Relaxed structures from a DFT study of a regular O atom near the interface of amorphous HfO2 on amorphous InGa3Zn2O8

They can include metastable forms and reference structures, such as a clean host or a free molecule. Learned potentials proposed many of the starting structures, and made any amorphous part.

A reaction's end (Ga30HHf40In10O160Zn20, charge +1), relaxed in HSE06:
261
Lattice="11 0 0 0 11 0 0 0 25.96" pbc="T T T"
O 6.235 8.428 0.019
Ga 0.859 4.861 0.149
O 0.628 1.345 0.394
Ga 1.788 9.381 0.551
O 4.274 0.001 0.661
O 4.5 5.758 0.733
O 10.264 5.864 0.928
O 0.45 8.135 0.864
O 3.418 8.47 0.902
Zn 4.764 1.898 0.978
In 9.759 2.446 1.096
O 7.722 9.97 1.286
O 1.813 5.528 1.638
Zn 7.295 0.854 1.668
O 7.178 5.855 1.697
Zn 7.064 7.977 1.76
In 9.786 9.813 1.813
Zn 5.685 4.58 2.026
O 1.054 10.389 1.96
Ga 1.409 1.3 2.133
O 6.222 2.632 2.132
Ga 4.488 9.778 2.075
O 3.154 2.039 2.18
Ga 0.512 6.792 2.252
O 0.591 3.032 2.386
In 3.463 6.768 2.425
O 8.991 7.789 2.35
O 9.341 0.871 2.475
Ga 8.904 5.648 2.495
O 8.942 3.754 2.56
Zn 2.59 3.857 2.666
O 5.776 0.061 2.949
O 5.204 8.08 2.854
O 1.733 7.854 3.141
O 4.216 4.907 3.351
O 10.592 5.82 3.535
O 3.359 10.174 3.484
Zn 7.561 2.89 3.573
Zn 4.055 1.025 3.688
Ga 1.529 9.665 3.718
Ga 0.115 4.077 3.856
O 10.281 9.651 3.973
O 1.174 0.77 4.085
O 8.205 6.059 4.292
Ga 6.738 10.645 4.426
In 10.088 0.795 4.493
O 1.858 4.273 4.547
In 9.026 7.986 4.479
Ga 5.404 7.886 4.703
O 7.064 8.884 4.684
O 3.483 6.885 4.88
O 8.03 0.92 4.958
O 10.232 2.971 5.036
O 6.628 3.554 5.085
Ga 3.429 5.03 5.114
O 3.707 1.984 5.265
Ga 7.144 5.218 5.435
O 1.597 9.297 5.569
O 5.917 6.495 5.767
O 5.838 0.228 5.933
In 1.91 1.316 5.997
Ga 2.717 8 6.096
Zn 5.106 2.882 6.172
O 4.522 8.705 6.326
O 9.714 7.935 6.442
O 10.83 0.366 6.57
Ga 7.412 1.007 6.748
Zn 0.005 9.355 6.657
Ga 10.463 3.407 6.793
O 4.099 4.526 6.769
Ga 4.7 10.396 7.08
O 1.107 2.747 7.289
O 7.849 5.209 7.283
O 10.412 5.162 7.307
O 3.005 0.046 7.37
Zn 5.575 7.357 7.435
O 6.369 2.271 7.588
O 9.158 2.332 7.624
Ga 9.12 6.697 7.641
O 1.999 7.405 7.675
H 7.033 5.371 7.821
O 8.322 10.742 7.791
Ga 9.934 0.613 8.217
O 7.397 7.638 8.21
Zn 0.866 5.886 8.251
O 5.781 10.371 8.549
Ga 4.231 4.691 8.662
O 0.372 9.825 8.665
In 7.784 3.415 8.796
O 4.501 6.665 8.896
Ga 7.434 9.411 8.854
Ga 2.181 10.363 8.874
Zn 1.81 2.694 9.008
O 3.817 2.926 9.137
Zn 5.442 1.535 9.181
O 6.145 4.764 9.184
O 10.177 6.905 9.232
Ga 2.794 7.387 9.417
O 3.424 9.174 9.531
O 2.316 5.461 9.55
O 1.918 0.802 9.936
O 9.869 0.986 10.048
Ga 10.708 8.704 10.033
O 8.918 9.319 10.133
O 7.106 2.043 10.22
In 6.299 6.637 10.197
O 8.862 4.135 10.505
O 6.397 8.82 10.458
O 1.324 7.827 10.595
O 4.735 0.666 10.704
Ga 9.552 5.856 10.709
Ga 4.817 9.853 10.665
O 1.17 3.145 10.768
Zn 0.477 0.43 11.122
Ga 8.3 0.905 11.059
In 3.28 2.006 11.213
O 8.127 6.84 11.152
Ga 1.858 4.838 11.364
Zn 7.367 3.468 11.745
O 3.541 4.03 11.669
O 10.984 5.298 11.685
Ga 7.923 8.798 11.68
O 0.073 9.585 11.84
O 5.108 6.626 11.873
In 10.364 3.113 12.089
O 7.64 10.665 12.227
O 4.493 9.32 12.369
O 8.441 2.044 12.549
Ga 1.133 8.014 12.491
Ga 4.71 5.034 12.57
O 0.046 1.249 12.822
O 2.108 6.297 12.803
O 2.867 0.944 12.933
O 6.203 4.087 13.019
Zn 5.691 8.035 13.194
O 1.256 3.667 13.381
O 10.588 7.379 13.386
O 7.596 8.213 13.358
Zn 10.403 10.399 13.478
Zn 3.461 10.196 13.628
O 9.684 4.203 13.802
Hf 0.256 5.498 13.875
O 2.1 8.598 14.045
Hf 7.423 0.769 14.131
Hf 1.609 1.888 14.146
O 4.281 5.231 14.394
Zn 8.927 7.449 14.533
Hf 3.175 6.928 14.72
O 8.944 10.658 14.743
O 5.753 2.003 14.758
O 4.923 7.925 14.968
Hf 5.696 3.989 15.1
O 0.549 10.782 15.054
O 6.129 10.586 15.276
O 8.498 2.114 15.352
O 1.657 5.683 15.363
O 3.077 2.446 15.512
O 3.283 10.575 15.516
O 7.3 5.024 15.614
O 10.072 5.931 15.608
O 0.455 2.151 15.8
Hf 9.116 4.082 15.816
Hf 9.963 0.837 16.121
Hf 4.61 0.946 16.14
O 7.967 7.876 16.159
Hf 1.567 9.444 16.174
Hf 6.173 8.831 16.439
O 2.716 7.682 16.601
O 10.996 8.089 16.712
O 5.391 3.956 17.078
O 10.953 4.1 17.052
Hf 0.668 6.177 17.082
Hf 1.846 2.978 17.171
O 10.124 10.368 17.505
O 5.961 1.2 17.622
O 5.491 7.173 17.566
O 8.446 4.264 17.731
Hf 6.848 5.6 17.835
Hf 9.137 8.48 17.751
O 3.505 1.849 17.892
O 9.541 1.821 17.889
O 4.935 9.71 17.895
O 7.488 9.675 17.903
O 2.152 10.088 17.901
O 2.169 4.827 18.008
Hf 3.687 8.07 18.444
O 1.066 1.78 18.584
O 8.241 6.834 18.694
Hf 5.278 2.816 18.825
Hf 10.068 3.638 18.912
O 10.755 5.753 18.916
O 1.666 7.509 18.995
Hf 6.414 10.926 19.214
Hf 10.079 0.409 19.26
Hf 2.681 0.487 19.327
O 6.11 4.727 19.462
O 10.136 8.421 19.551
O 3.839 6.427 19.662
O 6.918 2.079 19.811
Hf 1.783 5.62 19.924
O 4.635 0.928 19.99
O 3.279 9.411 20.088
O 8.364 10.795 20.108
O 0.783 10.775 20.18
O 0.741 3.894 20.326
O 8.88 4.516 20.294
O 4.186 3.436 20.441
O 9.889 2.067 20.452
Hf 9.46 6.5 20.456
Hf 0.963 8.764 20.513
O 6.139 9.741 20.914
O 2.377 1.582 21.139
Hf 4.731 5.322 21.19
Hf 7.576 3.283 21.277
O 0.408 6.786 21.274
O 8.058 7.687 21.33
Hf 0.578 2.275 21.52
O 2.658 5.601 21.748
Hf 8.094 9.632 21.798
Hf 4.378 9.053 21.866
O 10.264 9.467 21.929
Hf 4.213 2.007 22.006
O 6.625 4.923 22.002
O 5.277 7.184 22.009
O 2.282 8.442 22.136
O 6.219 2.162 22.517
O 9.122 5.738 22.517
O 4.254 10.968 22.532
O 8.693 2.803 22.905
O 4.229 3.972 22.9
Hf 7.218 6.699 22.954
O 0.496 3.456 23.121
Hf 1.629 6.777 23.07
O 0.426 0.936 23.233
O 7.115 8.747 23.449
O 8.661 10.747 23.48
Hf 10.656 10.155 23.729
Hf 9.685 4.335 23.817
O 3.174 1.715 24.022
O 0.352 8.222 23.981
O 4.242 8.928 24.013
Hf 7.101 2.239 24.407
O 3.084 6.358 24.414
O 0.29 5.799 24.493
O 5.771 5.983 24.47
Hf 3.931 10.867 24.56
O 6.09 0.336 24.718
Hf 1.276 2.166 24.67
Hf 4.13 4.493 24.773
O 8.407 6.763 24.763
O 8.028 4.001 24.982
O 1.924 10.33 24.968
Hf 7.489 9.937 25.116
Hf 4.608 7.468 25.348
O 5.422 3.036 25.413
Hf 10.181 7.373 25.381
O 10.67 3.501 25.517
O 2.323 3.822 25.466
O 9.602 9.441 25.485
Zn 7.227 5.536 25.783
O 8.225 1.375 25.896
